Relaxed structures from a DFT study of the C11b MoSi2(110) / about 10 Å of melt-quenched TiN / C11b MoSi2(110) junction

They can include metastable forms and reference structures, such as a clean host or a free molecule. Learned potentials proposed many of the starting structures, and made any amorphous part.

The stack (Mo50N40Si100Ti40), relaxed in r2SCAN under constraints:
230
Lattice="7.8366 0 0 -3.8877 11.2934 0 0 0 44" pbc="T T F"
Mo 1.962 1.129 6.5
Si 4.567 1.143 6.5
Si 7.194 1.116 6.5
Si 0.655 3.401 6.5
Si 3.282 3.375 6.5
Mo 5.887 3.388 6.5
Si -0.63 5.633 6.5
Mo 1.974 5.647 6.5
Si 4.579 5.66 6.5
Mo -1.938 7.905 6.5
Si 0.667 7.919 6.5
Si 3.294 7.892 6.5
Si -3.245 10.177 6.5
Si -0.618 10.151 6.5
Mo 1.987 10.164 6.5
Mo 0 0 8.764
Si 2.605 0.013 8.764
Si 1.32 2.245 8.764
Mo 3.924 2.259 8.764
Si 6.529 2.272 8.764
Mo 0.012 4.517 8.764
Si 2.617 4.531 8.764
Si 5.244 4.504 8.764
Si -1.295 6.789 8.764
Si 1.332 6.763 8.764
Mo 3.937 6.776 8.764
Si -2.58 9.021 8.764
Mo 0.025 9.035 8.764
Si 2.629 9.048 8.764
Si 1.344 11.28 8.764
Mo 1.971 1.128 11.038
Si 4.575 1.135 11.047
Si 7.196 1.111 11.046
Si 0.661 3.384 10.996
Si 3.284 3.373 11.021
Mo 5.878 3.38 11.014
Si -0.636 5.638 11.001
Mo 1.973 5.651 11.016
Si 4.571 5.661 11.008
Mo -1.949 7.91 11.01
Si 0.669 7.923 11.01
Si 3.287 7.905 11.031
Si -3.242 10.183 11.046
Mo 1.998 10.171 11.039
Si -0.613 10.156 11.062
Mo -0.014 4.482 13.198
Si 5.232 4.514 13.243
Si -1.313 6.841 13.22
Si 2.626 0.009 13.347
Si 1.333 2.24 13.296
Mo 3.943 2.275 13.329
Si 6.54 2.269 13.317
Si 2.605 4.515 13.279
Si 1.304 6.777 13.284
Mo 3.927 6.783 13.28
Si -2.583 9.019 13.331
Mo 0.019 9.055 13.251
Si 2.608 9.067 13.334
Mo 0.011 0.005 13.351
Si 1.363 11.272 13.38
Si -0.581 5.726 15.2
Mo 1.887 5.61 15.408
Si 4.716 1.235 15.537
Si 0.677 3.424 15.466
Mo 5.938 3.539 15.537
Si 4.506 5.665 15.481
Si 3.108 7.836 15.471
Mo -1.873 7.855 15.547
Si -0.587 9.995 15.513
Mo 2 1.087 15.606
Si 7.279 1.197 15.633
Si 3.246 3.388 15.619
Si -3.19 10.073 15.584
Mo 2.037 10.151 15.673
Si 0.662 7.905 16.087
N 3.417 6.32 16.814
Ti 3.876 0.036 17.547
N 2.024 0.832 17.74
N 6.272 3.863 17.657
Ti -0.51 5.677 17.693
Ti 4.198 8.419 17.706
Ti -3.65 11.274 17.767
Ti 6.127 1.982 17.921
N -2.157 6.967 17.899
N 0.599 7.582 17.882
Ti 4.759 4.967 18.165
Ti 2.817 2.559 18.312
Ti 2.151 6.2 18.363
N 4.415 1.648 18.713
Ti -1.101 8.483 18.744
Ti 1.584 9.07 18.656
N 3.044 4.474 18.866
N -2.762 9.808 18.92
N 0.599 5.196 19.144
N -0.062 10.176 19.156
N 3.107 7.762 19.328
N 7.095 0.818 19.414
Ti 2.279 0.085 19.689
N 5.587 5.155 20.023
N 1.952 2.146 20.109
Ti 4.866 6.937 20.132
Ti 5.144 0.377 20.162
Ti 3.692 10.268 20.266
Ti 1.807 4.189 20.454
N -1.238 7.714 20.614
N 1.783 9.762 20.687
Ti -0.383 5.778 20.752
Ti 0.171 1.691 21.104
N -0.116 3.62 21.228
Ti 2.311 7.797 21.238
Ti -0.207 9.357 21.287
N 3.447 0.058 21.526
N 1.588 6.039 21.529
N 3.609 3.954 21.607
Ti 3.239 2.042 21.742
Ti 5.661 3.893 21.657
N 5.541 1.729 22.038
N 4.083 7.213 22.045
N 3.805 10.956 22.269
Ti 1.886 10.817 22.542
N 1.561 1.984 22.734
N -1.026 5.464 22.707
Ti -1.894 7.358 22.682
Ti -2.136 11.155 22.678
Ti 3.31 5.394 22.784
N -1.77 9.257 22.914
Ti 3.866 9.046 23.014
N 1.676 8.594 23.073
Ti 0.197 3.675 23.199
Ti 0.669 6.444 23.314
N 1.718 4.742 23.627
Ti 5.702 1.906 24.051
Ti 5.864 5.298 24.625
N 1.8 11.245 24.556
Ti 1.87 1.952 24.7
N 3.872 1.978 24.697
N -0.225 2.085 24.693
N 1.853 0.032 24.829
N -2.01 7.273 24.821
N 3.844 5.362 24.928
Ti 1.79 9.114 24.935
Ti -1.958 9.356 24.941
N 3.808 9.27 25.024
N -0.051 5.356 25.16
Ti 7.559 0.124 25.469
N -0.102 9.31 25.49
Ti 3.945 0.044 25.603
Ti 1.932 5.28 25.551
Ti 3.952 7.359 25.813
Ti 3.94 3.489 25.95
N 1.871 7.254 25.878
Ti -0.227 7.332 25.965
Ti -0.158 3.488 26.12
N 5.786 3.856 26.05
N 1.888 3.323 26.164
Si -3.343 11.235 28.017
Mo 1.891 2.281 28.076
Mo 1.908 6.788 28.134
Si 3.235 9.027 28.139
Si 4.468 2.145 28.193
Si 7.052 2.088 28.152
Mo 5.775 4.425 28.152
Si 3.217 4.554 28.24
Si 4.515 6.755 28.2
Mo -2.033 8.975 28.198
Si 0.585 9.051 28.165
Si -0.738 11.229 28.158
Mo 1.864 11.23 28.203
Si 0.626 4.589 28.26
Si -0.781 6.71 28.273
Mo -0.066 1.092 30.384
Si 2.525 1.091 30.396
Si 5.147 1.063 30.4
Si 1.25 3.315 30.368
Mo 3.843 3.345 30.421
Si 6.45 3.351 30.371
Mo -0.066 5.61 30.432
Si 2.538 5.63 30.432
Si 5.154 5.597 30.425
Si -1.382 7.892 30.41
Si 1.25 7.864 30.388
Mo 3.849 7.862 30.425
Si -2.674 10.118 30.365
Mo -0.069 10.122 30.426
Si 2.546 10.133 30.383
Si -0.722 2.202 32.653
Mo 1.878 2.216 32.669
Si 4.489 2.228 32.672
Si 0.575 4.479 32.676
Si 3.199 4.461 32.679
Mo 5.81 4.474 32.671
Si -0.715 6.729 32.685
Mo 1.89 6.736 32.676
Si 4.498 6.75 32.679
Mo -2.025 8.996 32.678
Si 0.584 9.006 32.67
Si 3.208 8.988 32.671
Si -0.703 11.241 32.67
Si -3.326 11.263 32.666
Mo 1.908 11.253 32.67
Mo -0.082 1.088 34.933
Si 2.523 1.102 34.933
Si 5.15 1.075 34.933
Si 1.238 3.334 34.933
Mo 3.842 3.347 34.933
Si 6.447 3.36 34.933
Mo -0.07 5.606 34.933
Si 2.535 5.619 34.933
Si 5.162 5.592 34.933
Si -1.377 7.878 34.933
Si 1.25 7.851 34.933
Mo 3.855 7.864 34.933
Si -2.662 10.11 34.933
Mo -0.057 10.123 34.933
Si 2.547 10.136 34.933
Si -0.724 2.204 37.197
Mo 1.88 2.218 37.197
Si 4.485 2.231 37.197
Si 0.573 4.49 37.197
Si 3.2 4.463 37.197
Mo 5.805 4.476 37.197
Si -0.712 6.722 37.197
Mo 1.893 6.735 37.197
Si 4.497 6.748 37.197
Mo -2.02 8.994 37.197
Si 0.585 9.007 37.197
Si 3.212 8.98 37.197
Si -0.7 11.239 37.197
Si -3.327 11.266 37.197
Mo 1.905 11.252 37.197

The stack (Mo50N40Si100Ti40), relaxed in r2SCAN under constraints:
230
Lattice="7.8366 0 0 -3.8877 11.2934 0 0 0 44" pbc="T T F"
Mo 1.962 1.129 6.5
Si 4.567 1.143 6.5
Si 7.194 1.116 6.5
Si 0.655 3.401 6.5
Si 3.282 3.375 6.5
Mo 5.887 3.388 6.5
Si -0.63 5.633 6.5
Mo 1.974 5.647 6.5
Si 4.579 5.66 6.5
Mo -1.938 7.905 6.5
Si 0.667 7.919 6.5
Si 3.294 7.892 6.5
Si -3.245 10.177 6.5
Si -0.618 10.151 6.5
Mo 1.987 10.164 6.5
Mo 0 0 8.764
Si 2.605 0.013 8.764
Si 1.32 2.245 8.764
Mo 3.924 2.259 8.764
Si 6.529 2.272 8.764
Mo 0.012 4.517 8.764
Si 2.617 4.531 8.764
Si 5.244 4.504 8.764
Si -1.295 6.789 8.764
Si 1.332 6.763 8.764
Mo 3.937 6.776 8.764
Si -2.58 9.021 8.764
Mo 0.025 9.035 8.764
Si 2.629 9.048 8.764
Si 1.344 11.28 8.764
Mo 1.961 1.128 11.032
Si 4.564 1.139 11.032
Si 7.196 1.117 11.017
Si 3.279 3.381 11.033
Mo 5.879 3.384 11.01
Si -0.623 5.636 11.04
Mo 1.983 5.649 11.014
Si 4.577 5.658 11.031
Mo -1.94 7.9 11.017
Si 0.667 7.91 11.045
Si 3.281 7.897 11.015
Si -0.617 10.146 11.024
Si -3.249 10.175 11.01
Mo 1.989 10.17 11.014
Si 0.664 3.407 11.053
Si 6.515 2.31 13.225
Mo 0.047 4.495 13.235
Si -2.59 9.024 13.223
Si 2.594 0.011 13.294
Mo 7.821 0.002 13.291
Mo 3.932 2.247 13.313
Si 1.341 2.279 13.331
Si 5.287 4.517 13.278
Si -1.271 6.745 13.333
Si 1.301 6.722 13.332
Mo 3.888 6.779 13.258
Mo 0.034 9.032 13.278
Si 2.608 9.039 13.322
Si 1.344 11.257 13.301
Si 2.609 4.519 13.35
Si 7.337 1.393 15.254
Si 4.54 5.619 15.325
Si 4.454 1.026 15.448
Mo -2.005 7.931 15.378
Mo 5.887 3.409 15.5
Si 0.64 7.768 15.487
Si -3.245 10.124 15.485
Mo 1.957 1.106 15.562
Si 3.331 3.293 15.633
Si 3.24 7.962 15.572
Si -0.634 10.051 15.584
Mo 1.924 10.145 15.553
Mo 2.078 5.624 15.677
Si 0.536 3.523 15.921
N 6.003 1.163 16.43
Si -1.413 5.79 16.658
N -2.839 11.053 17.029
N 0.171 9.886 17.225
Ti 3.968 6.7 17.649
N 2.513 5.498 17.693
Ti -0.869 8.225 17.747
Ti 4.118 9.438 17.943
Ti -0.041 1.17 18.009
Ti 4.893 2.272 17.951
Ti 2.156 3.598 18.035
Ti -1.212 11.204 18.264
Ti -0.552 4.193 18.36
N 2.708 8.112 18.581
Ti 1.387 9.797 18.81
N 4.474 0.615 18.904
Ti 1.386 6.677 18.922
N -2.589 7.94 18.881
N 3.253 10.867 19.144
N 1.435 1.481 19.159
N 6.596 2.489 19.201
N 3.69 3.303 19.24
N 0.183 8.299 19.523
N 1.01 4.388 19.579
Ti -1.857 6.25 19.597
Ti 3.163 1.592 20.2
N -1.232 10.68 20.17
Ti 5.895 0.785 20.331
Ti 3.704 7.577 20.322
Ti 5.351 3.565 20.371
N 4.46 5.511 20.475
Ti -1.535 8.739 20.598
Ti -3.179 11.076 20.608
Ti 0.39 2.604 20.694
Ti 2.723 4.59 20.721
N 1.946 6.625 20.944
Ti 0.155 5.489 21.186
N 1.353 10.354 21.211
N 4.422 9.159 21.287
N -1.346 6.772 21.429
N 4.811 1.95 21.531
Ti 1.1 8.5 21.514
N 7.323 0.882 21.837
N 2.09 1.219 21.814
N -0.961 3.969 21.846
Ti -0.431 10.868 22.059
Ti 5.19 5.422 22.305
N -0.59 8.983 22.477
N 3.057 4.496 22.792
Ti 3.47 2.434 22.916
Ti 6.36 2.487 23.019
Ti 0.958 3.982 23.119
Ti 2.556 6.449 23.088
N 2.358 8.61 23.11
Ti 2.14 10.8 23.117
Ti 4.357 8.936 23.223
Ti 0.941 0.915 23.316
N 0.508 6.033 23.284
N 4.747 7.015 23.451
Ti -0.945 7.307 23.486
N 4.126 0.39 23.733
N -2.434 10.453 24.13
N 1.914 2.481 24.25
N 4.777 3.008 24.406
N 7.105 1.081 24.479
N -0.448 3.828 24.473
Ti 3.064 4.151 24.945
N 2.448 6.278 25.037
Ti 1.878 8.493 25.024
Ti -0.64 10.257 24.951
N -0.121 8.371 25.233
N 1.737 10.408 25.198
Ti 5.297 1.11 25.295
Ti 0.478 5.564 25.331
Ti 0.457 2.515 25.536
Ti 4.383 6.788 25.478
Ti 3.796 10.601 25.543
N -1.529 6.087 25.557
N 3.8 8.644 25.643
Ti 5.929 4.137 25.661
N 4.003 4.801 26.572
Si -0.076 8.456 27.067
Si 3.795 1.677 27.72
Si -0.105 3.957 27.712
Mo -1.336 6.271 27.714
Si 1.221 10.73 27.686
Si 1.213 1.707 27.827
Mo 6.364 1.737 27.844
Mo 2.427 3.96 27.82
Si 1.232 6.33 27.811
Si -2.557 8.543 27.809
Mo 2.683 8.478 27.769
Mo -1.351 10.762 27.769
Si 3.789 6.18 27.91
Si 5.013 3.894 27.968
Si 3.901 10.81 27.988
Si -0.698 9.619 29.936
Si 1.875 0.561 30.032
Mo 4.469 0.583 30.031
Si 3.132 2.838 30.027
Si -0.742 5.121 29.986
Si 1.851 5.085 30.03
Si -1.978 7.358 30.004
Si 1.895 9.596 29.967
Si 7.055 0.598 30.069
Mo 0.529 2.837 30.054
Si 5.781 2.817 30.084
Mo 4.49 5.112 30.052
Mo 0.605 7.344 30.057
Si 3.194 7.399 30.053
Mo 4.52 9.618 30.066
Si 1.203 1.724 32.294
Si 3.826 1.694 32.291
Mo 6.43 1.712 32.315
Si -0.085 3.968 32.298
Mo 2.526 3.975 32.3
Si 5.128 3.985 32.315
Mo -1.393 6.229 32.303
Si 3.841 6.227 32.317
Si 1.215 6.252 32.269
Si -2.678 8.497 32.301
Si -0.064 8.485 32.289
Mo 2.545 8.496 32.305
Mo -1.368 10.742 32.302
Si 3.862 10.732 32.301
Si 1.228 10.75 32.282
Si 1.871 0.572 34.56
Mo 4.476 0.585 34.56
Si 7.08 0.598 34.56
Mo 0.563 2.844 34.56
Si 5.795 2.83 34.56
Si 3.168 2.857 34.56
Si -0.744 5.116 34.56
Si 1.883 5.089 34.56
Mo 4.488 5.102 34.56
Si -2.029 7.348 34.56
Mo 0.576 7.361 34.56
Si 3.18 7.374 34.56
Si -0.732 9.633 34.56
Si 1.895 9.606 34.56
Mo 4.5 9.62 34.56
Si 1.206 1.728 36.824
Si 3.833 1.701 36.824
Mo 6.438 1.714 36.824
Si -0.079 3.96 36.824
Mo 2.526 3.973 36.824
Si 5.13 3.986 36.824
Mo -1.387 6.232 36.824
Si 1.218 6.245 36.824
Si 3.845 6.218 36.824
Si -2.694 8.504 36.824
Si -0.067 8.477 36.824
Mo 2.538 8.49 36.824
Mo -1.374 10.749 36.824
Si 3.858 10.736 36.824
Si 1.23 10.762 36.824

The stack (Mo50N40Si100Ti40), relaxed in r2SCAN under constraints:
230
Lattice="7.8366 0 0 -3.8877 11.2934 0 0 0 44" pbc="T T F"
Mo 1.962 1.129 6.5
Si 4.567 1.143 6.5
Si 7.194 1.116 6.5
Si 0.655 3.401 6.5
Si 3.282 3.375 6.5
Mo 5.887 3.388 6.5
Si -0.63 5.633 6.5
Mo 1.974 5.647 6.5
Si 4.579 5.66 6.5
Mo -1.938 7.905 6.5
Si 0.667 7.919 6.5
Si 3.294 7.892 6.5
Si -3.245 10.177 6.5
Si -0.618 10.151 6.5
Mo 1.987 10.164 6.5
Mo 0 0 8.764
Si 2.605 0.013 8.764
Si 1.32 2.245 8.764
Mo 3.924 2.259 8.764
Si 6.529 2.272 8.764
Mo 0.012 4.517 8.764
Si 2.617 4.531 8.764
Si 5.244 4.504 8.764
Si -1.295 6.789 8.764
Si 1.332 6.763 8.764
Mo 3.937 6.776 8.764
Si -2.58 9.021 8.764
Mo 0.025 9.035 8.764
Si 2.629 9.048 8.764
Si 1.344 11.28 8.764
Mo 1.96 1.128 11.02
Si 4.566 1.133 11.028
Si 7.195 1.108 11.033
Si 0.658 3.397 11.027
Si 3.275 3.378 11.012
Mo 5.888 3.383 11.008
Si -0.627 5.641 11.027
Mo 1.977 5.651 11.019
Si 4.579 5.67 11.015
Mo -1.931 7.914 11.028
Si 0.671 7.919 11.036
Si 3.291 7.907 11.025
Si -0.62 10.149 11.028
Si -3.248 10.174 11.047
Mo 1.978 10.159 11.032
Si 5.25 4.501 13.199
Si 2.59 0.034 13.277
Si 1.304 2.243 13.32
Mo 3.923 2.264 13.259
Si 6.534 2.26 13.275
Mo 0.003 4.513 13.27
Si 2.613 4.513 13.296
Si 1.344 6.745 13.298
Si -1.281 6.785 13.32
Mo 3.948 6.803 13.264
Si -2.59 9.033 13.334
Mo 0.038 9.037 13.323
Si 1.356 11.275 13.308
Mo 3.938 11.277 13.293
Si 2.642 9.056 13.382
Si 4.518 5.537 15.292
Mo 1.908 1.114 15.497
Si 4.512 1.154 15.466
Mo 5.882 3.366 15.469
Mo 2.03 5.612 15.456
Si 0.818 7.866 15.467
Si -0.699 10.199 15.464
Si 7.126 1.205 15.552
Si 3.337 3.315 15.642
Si 0.689 3.378 15.575
Si -0.662 5.528 15.572
Mo -1.936 7.886 15.569
Si 3.317 7.813 15.678
Si -3.259 10.196 15.665
Mo 1.996 10.206 15.711
N 0.115 10.187 17.029
N 6.519 2.099 17.164
Ti 5.088 6.096 17.605
Ti 0.064 6.768 17.654
N -1.714 7.849 17.673
Ti 2.027 3.372 17.84
Ti -1.642 9.808 17.849
Ti 0.032 0.655 17.927
N 2.571 10.58 17.906
Ti 4.663 2.521 17.963
Ti -0.611 3.791 18.043
N 1.693 7.73 18.217
N 0.98 5.008 18.309
Ti 3.292 8.829 18.37
N 3.704 4.302 18.576
Ti 0.823 10.635 18.694
Ti 2.602 5.979 18.815
N 0.831 2.298 19.042
N -1.397 5.589 19.027
N 3.835 1.084 19.077
N -2.812 10.772 19.216
N 4.252 7.028 19.327
N -0.409 9.276 19.549
N 5.889 2.942 19.572
Ti -1.718 7.577 19.736
Ti 5.038 4.644 19.992
Ti 1.078 8.037 20.08
Ti 2.032 1.103 20.18
Ti 0.238 5.448 20.198
N 2.675 9.115 20.414
Ti -0.282 2.77 20.638
N 2.062 6.213 20.67
Ti 4.918 1.565 20.79
Ti 4.24 10.174 20.929
Ti 3.512 7.452 21.175
N -0.284 7.145 21.343
Ti -0.849 9.652 21.426
N -2.573 8.481 21.509
N 3.347 2.355 21.608
N 0.795 11.078 21.575
N 0.566 4.22 21.725
N -2.091 11.283 21.9
N 5.278 5.083 21.987
N 6.256 2.285 22.208
Ti 1.205 6.098 22.617
Ti -0.033 1.05 22.684
Ti -1.679 6.695 22.657
Ti 1.962 3.193 22.828
Ti 3.441 0.599 22.926
Ti 4.584 3.444 22.909
Ti 1.554 9.787 22.884
N 3.469 10.413 23.027
N 2.344 7.697 23.061
Ti -0.791 3.868 23.26
Ti -2.591 9.434 23.385
N -0.565 9.582 23.356
N 2.572 4.878 23.847
N 0.493 2.515 23.991
N -0.327 5.821 23.952
N 3.319 2.151 24.3
N 5.196 7.381 24.308
N 1.212 11.078 24.449
Ti 3.284 6.882 24.582
N 5.526 3.689 24.774
Ti 3.192 10.568 25.115
Ti -0.539 10.36 25.202
N -2.551 10.546 25.193
Ti 1.557 1.376 25.298
Ti 0.993 5.08 25.306
Ti 3.467 3.843 25.379
Ti -1.837 5.672 25.389
Ti 5.058 1.493 25.508
N 7.153 1.049 25.798
N 3.14 8.557 25.791
Ti -0.59 2.978 25.864
Ti -2.666 8.664 25.902
Ti 1.186 8.146 26.133
N -0.651 8.697 26.056
N 1.525 3.191 26.295
N 2.155 6.263 26.314
Si 4.253 0.53 27.708
Si 4.481 5.111 27.746
Mo 3.198 7.477 27.841
Mo 7.087 0.692 27.896
Si 5.64 2.903 27.886
Si 1.842 5.275 27.932
Si 1.826 0.601 28.03
Mo 3.089 2.909 27.965
Si 0.607 3.017 28.019
Mo -0.773 5.135 28.025
Si 1.882 9.776 27.953
Si -2.117 7.324 28.052
Mo -0.786 9.562 28.071
Si -3.354 9.754 28.117
Si 0.341 7.334 28.221
Si 6.393 1.759 30.137
Mo 1.165 1.766 30.216
Si 3.784 1.757 30.159
Si -0.136 4.039 30.229
Si 2.509 4.015 30.212
Mo 5.087 4.011 30.178
Si -1.438 6.251 30.247
Si 3.806 6.285 30.191
Si 2.515 8.522 30.161
Si -1.414 10.8 30.25
Mo 1.205 10.802 30.192
Mo 1.21 6.284 30.262
Mo -2.736 8.538 30.266
Si -0.119 8.567 30.287
Si 3.792 10.832 30.251
Si 4.445 0.63 32.48
Mo 7.041 0.642 32.483
Si 1.814 0.656 32.488
Si 0.525 2.879 32.486
Mo 3.135 2.891 32.475
Si 5.737 2.903 32.457
Mo -0.775 5.148 32.488
Si 4.453 5.134 32.473
Si 1.834 5.156 32.504
Si -2.086 7.42 32.504
Si 0.55 7.399 32.5
Mo 3.147 7.408 32.485
Mo -0.766 9.676 32.497
Si 1.84 9.686 32.462
Si 4.458 9.659 32.499
Mo 1.172 1.765 34.747
Si 3.776 1.778 34.747
Si 6.404 1.752 34.747
Si -0.136 4.037 34.747
Si 2.492 4.01 34.747
Mo 5.096 4.024 34.747
Si -1.421 6.269 34.747
Mo 1.184 6.283 34.747
Si 3.788 6.296 34.747
Mo -2.728 8.541 34.747
Si 2.504 8.528 34.747
Si -0.124 8.555 34.747
Si -1.408 10.787 34.747
Mo 1.196 10.8 34.747
Si 3.801 10.813 34.747
Si 1.814 0.649 37.011
Si 4.442 0.622 37.011
Mo 7.046 0.636 37.011
Si 0.529 2.881 37.011
Mo 3.134 2.894 37.011
Si 5.738 2.908 37.011
Si 4.454 5.14 37.011
Mo -0.778 5.153 37.011
Si 1.826 5.167 37.011
Si -2.086 7.425 37.011
Si 0.542 7.399 37.011
Mo 3.146 7.412 37.011
Mo -0.766 9.671 37.011
Si 1.839 9.684 37.011
Si 4.466 9.657 37.011

One of the parted halves (Mo25N40Si50Ti40), relaxed in r2SCAN with the first 30 atoms held:
155
Lattice="7.8366 0 0 -3.8877 11.2934 0 0 0 44" pbc="T T F"
Mo 1.962 1.129 6.5
Si 4.567 1.143 6.5
Si 7.194 1.116 6.5
Si 0.655 3.401 6.5
Si 3.282 3.375 6.5
Mo 5.887 3.388 6.5
Si -0.63 5.633 6.5
Mo 1.974 5.647 6.5
Si 4.579 5.66 6.5
Mo -1.938 7.905 6.5
Si 0.667 7.919 6.5
Si 3.294 7.892 6.5
Si -3.245 10.177 6.5
Si -0.618 10.151 6.5
Mo 1.987 10.164 6.5
Mo 0 0 8.764
Si 2.605 0.013 8.764
Si 1.32 2.245 8.764
Mo 3.924 2.259 8.764
Si 6.529 2.272 8.764
Mo 0.012 4.517 8.764
Si 2.617 4.531 8.764
Si 5.244 4.504 8.764
Si -1.295 6.789 8.764
Si 1.332 6.763 8.764
Mo 3.937 6.776 8.764
Si -2.58 9.021 8.764
Mo 0.025 9.035 8.764
Si 2.629 9.048 8.764
Si 1.344 11.28 8.764
Mo 1.972 1.128 11.037
Si 4.576 1.136 11.045
Si 0.661 3.383 10.996
Si 3.284 3.374 11.021
Mo 5.879 3.38 11.014
Si -0.635 5.636 11.002
Mo 1.973 5.651 11.016
Si 4.571 5.66 11.008
Mo -1.95 7.911 11.01
Si 0.669 7.923 11.01
Si 3.287 7.904 11.031
Si -3.242 10.184 11.05
Mo 1.997 10.17 11.037
Si 7.197 1.111 11.051
Si -0.615 10.157 11.062
Mo -0.009 4.476 13.199
Si 5.236 4.51 13.245
Si -1.316 6.847 13.211
Si 1.332 2.239 13.304
Mo 3.944 2.278 13.322
Si 6.548 2.266 13.331
Si 2.606 4.512 13.283
Si 1.304 6.778 13.284
Mo 3.928 6.782 13.282
Si -2.585 9.027 13.336
Mo 0.02 9.056 13.25
Si 2.61 9.068 13.33
Mo 0.01 0.005 13.353
Si 2.622 0.015 13.352
Si 1.363 11.272 13.366
Si -0.587 5.725 15.172
Mo 1.886 5.612 15.41
Si 4.748 1.249 15.503
Si 0.672 3.42 15.493
Si 4.498 5.653 15.489
Si 3.12 7.847 15.456
Mo -1.867 7.857 15.542
Si -0.586 10.008 15.507
Mo 1.98 1.085 15.602
Si 3.238 3.372 15.608
Mo 5.936 3.55 15.552
Si -3.196 10.079 15.628
Si 7.285 1.183 15.69
Mo 2.041 10.152 15.659
Si 0.68 7.906 16.054
N 3.441 6.285 16.835
Ti 3.841 0.149 17.496
Ti -0.528 5.701 17.631
N 6.14 3.95 17.71
N -2.091 7.017 17.748
Ti 4.192 8.314 17.714
N 1.966 0.799 17.784
N 0.628 7.609 17.86
Ti -3.683 11.226 17.882
Ti 6.108 2.034 17.957
Ti 4.737 5.099 18.333
Ti 2.099 6.16 18.324
Ti 2.723 2.561 18.374
Ti -1.06 8.56 18.599
Ti 1.636 9.112 18.58
N 4.369 1.706 18.693
N 2.99 4.476 18.889
N -0.019 10.217 18.938
N 0.503 5.214 19.166
N -2.817 9.683 19.161
N 3.102 7.628 19.28
N 7.028 0.888 19.514
Ti -1.614 11.242 19.74
Ti 5.111 0.347 20.095
N 1.809 2.17 20.125
N 5.466 5.368 20.165
Ti 4.883 7.272 20.306
N -0.996 7.771 20.401
Ti 1.73 4.269 20.507
Ti 3.683 10.376 20.538
N 1.788 9.761 20.564
Ti -0.447 5.829 20.744
Ti 2.268 7.83 21.105
Ti 0.164 1.906 21.159
N -0.31 3.802 21.51
N -0.54 11.081 21.509
N 3.389 3.88 21.599
N 1.503 6.041 21.582
Ti 3.114 1.95 21.701
Ti 5.378 3.809 21.665
Ti -0.51 8.966 21.838
N 5.244 1.753 22.048
N 4.06 7.053 22.045
Ti 1.413 10.852 22.515
N 3.529 10.847 22.597
N 1.485 1.757 22.667
Ti -2.217 10.998 22.722
Ti 3.16 5.384 22.805
N 1.332 8.746 22.934
Ti 3.642 8.758 23.013
N -2.064 8.956 23.073
Ti -2.096 6.896 23.3
Ti 0.901 6.789 23.376
Ti -0.423 4.216 23.512
N 5.379 4.622 23.505
N 1.476 4.747 23.839
Ti 5.325 2.012 24.136
Ti 3.431 11.252 24.509
N 5.316 0.009 24.57
Ti 1.486 2.001 24.609
N -0.553 2.245 24.553
N 3.466 2.086 24.815
N 1.492 0.024 24.853
Ti 1.39 9.195 24.888
Ti -2.337 9.242 25.013
N 3.411 9.247 25.135
Ti 3.459 0.025 25.196
N -2.412 7.154 25.341
N 1.405 7.17 25.404
Ti 3.42 7.195 25.45
Ti 5.354 5.087 25.468
Ti 1.472 5.094 25.674
Ti -0.514 7.198 25.813
N -0.453 9.342 25.753
N 3.432 5.18 25.934
N -0.527 5.133 25.981
Ti -0.566 3.243 26.273
Ti 3.466 3.254 26.321
N 1.448 3.129 26.438
N 5.37 3.22 26.534
